Relaxed surfaces of TaC (Fm-3m)

Miller indices refer to the conventional cell with roughly a = 4.4 Å. A slab's termination, or an adsorbate's site, needn't be the most stable one. Unless it was free, the lattice is the bulk crystal's, which may come from another functional.

A (111) slab (12 C and 12 Ta atoms), relaxed in PBEsol:
24
Lattice="3.1393 0 0 0 5.4375 0 0 0 30.2795" pbc="T T F"
Ta 0 5.309 7.727
C 1.57 0.859 8.676
C 0 3.659 8.775
Ta 0 1.827 9.944
Ta 1.57 4.487 10.11
C 0 0.015 11.312
C 1.57 2.704 11.287
Ta 1.57 0.94 12.547
Ta 0 3.626 12.591
C 0 1.812 13.854
C 1.57 4.535 13.859
Ta 0 0.011 15.134
Ta 1.57 2.708 15.146
C 1.57 0.907 16.426
C 0 3.621 16.421
Ta 0 1.779 17.732
Ta 1.57 4.53 17.688
C 0 0.014 18.992
C 1.57 2.704 18.967
Ta 0 3.669 20.17
Ta 1.57 0.892 20.335
C 1.57 4.497 21.505
C 0 1.859 21.603
Ta 1.57 2.847 22.553

A (100) slab (7 C and 7 Ta atoms), relaxed in PBEsol:
14
Lattice="3.1393 0 0 0 3.1393 0 0 0 28.2191" pbc="T T F"
C 1.57 1.57 7.404
Ta 0 0 7.597
C 0 0 9.65
Ta 1.57 1.57 9.741
Ta 0 0 11.867
C 1.57 1.57 11.921
C 0 0 14.11
Ta 1.57 1.57 14.11
C 1.57 1.57 16.298
Ta 0 0 16.352
Ta 1.57 1.57 18.478
C 0 0 18.57
Ta 0 0 20.622
C 1.57 1.57 20.815

A (310) slab (30 C and 30 Ta atoms), relaxed in PBEsol:
60
Lattice="4.4397 0 0 0 14.0395 0 0 0 25.4297" pbc="T T F"
C 2.22 2.952 7.401
Ta 0 2.991 7.631
C 0 12.019 8.079
C 0 4.938 8.17
Ta 2.22 12.082 8.293
Ta 2.22 4.924 8.356
C 2.22 7.028 8.8
C 2.22 14.019 8.798
Ta 0 6.951 9.025
Ta 0 13.992 8.956
Ta 2.22 2.021 9.46
C 0 2.132 9.522
C 0 9.056 9.528
Ta 2.22 8.99 9.647
Ta 0 11.093 10.102
C 2.22 11.225 10.184
Ta 0 4.19 10.339
C 2.22 4.188 10.293
C 0 13.336 10.929
C 0 6.301 11.002
Ta 2.22 6.304 11.046
Ta 2.22 13.361 10.978
Ta 0 1.458 11.61
C 2.22 8.436 11.623
C 2.22 1.406 11.657
Ta 0 8.4 11.739
C 0 10.555 12.279
Ta 2.22 10.569 12.283
C 0 3.509 12.399
Ta 2.22 3.502 12.391
Ta 0 12.643 13.039
C 2.22 12.636 13.031
Ta 0 5.576 13.146
C 2.22 5.591 13.15
Ta 2.22 7.745 13.691
Ta 2.22 0.648 13.819
C 0 0.7 13.772
C 0 7.71 13.807
Ta 0 9.841 14.383
C 2.22 9.845 14.427
Ta 0 2.784 14.452
C 2.22 2.809 14.501
C 0 11.957 15.136
Ta 2.22 11.955 15.09
C 0 4.92 15.246
Ta 2.22 5.052 15.328
Ta 0 7.156 15.783
C 2.22 7.09 15.901
C 2.22 14.013 15.908
Ta 0 0.085 15.97
Ta 2.22 9.194 16.405
Ta 2.22 2.153 16.474
C 0 2.126 16.631
C 0 9.118 16.63
Ta 0 4.064 17.137
Ta 0 11.221 17.073
C 2.22 11.208 17.26
C 2.22 4.127 17.351
Ta 2.22 13.154 17.798
C 0 13.194 18.029

A (310) slab (15 C and 15 Ta atoms), relaxed in PBEsol:
30
Lattice="4.4397 0 0 0 7.0198 0 0 0 24.7277" pbc="T T F"
C 2.22 0.112 7.398
Ta 0 0.182 7.615
C 0 2.137 8.112
Ta 2.22 2.097 8.322
C 2.22 4.182 8.807
Ta 0 4.111 8.965
Ta 2.22 6.2 9.432
C 0 6.318 9.515
Ta 0 1.402 10.286
C 2.22 1.394 10.27
C 0 3.507 10.976
Ta 2.22 3.527 11.022
Ta 0 5.642 11.613
C 2.22 5.641 11.611
C 0 0.702 12.364
Ta 2.22 0.702 12.364
Ta 0 2.782 13.115
C 2.22 2.783 13.117
Ta 2.22 4.897 13.706
C 0 4.917 13.752
Ta 0 0.002 14.441
C 2.22 0.01 14.458
C 0 2.106 15.213
Ta 2.22 2.224 15.296
Ta 0 4.312 15.763
C 2.22 4.242 15.92
Ta 2.22 6.327 16.406
C 0 6.287 16.616
Ta 0 1.222 17.112
C 2.22 1.292 17.33

A (110) slab (20 C and 20 Ta atoms), relaxed in PBEsol:
40
Lattice="4.4397 0 0 0 6.2787 0 0 0 30.5967" pbc="T T F"
C 2.22 0 7.479
Ta 0 0 7.704
C 0 1.563 8.975
C 0 4.715 8.975
Ta 2.22 1.499 9.097
Ta 2.22 4.78 9.097
Ta 0 3.139 10.461
C 2.22 0 10.575
C 2.22 3.139 10.571
Ta 0 0 10.692
C 0 1.591 12.163
Ta 2.22 1.571 12.151
C 0 4.688 12.163
Ta 2.22 4.707 12.151
C 2.22 0 13.715
Ta 0 3.139 13.72
C 2.22 3.139 13.716
Ta 0 0 13.772
C 0 1.59 15.298
Ta 2.22 1.554 15.298
C 0 4.688 15.298
Ta 2.22 4.725 15.298
Ta 0 0 16.825
C 2.22 0 16.882
Ta 0 3.139 16.876
C 2.22 3.139 16.88
C 0 1.591 18.434
Ta 2.22 1.571 18.446
C 0 4.688 18.434
Ta 2.22 4.707 18.446
Ta 0 0 19.905
C 2.22 0 20.021
C 2.22 3.139 20.026
Ta 0 3.139 20.135
Ta 2.22 1.499 21.499
Ta 2.22 4.78 21.499
C 0 1.563 21.622
C 0 4.715 21.622
Ta 0 0 22.893
C 2.22 0 23.118
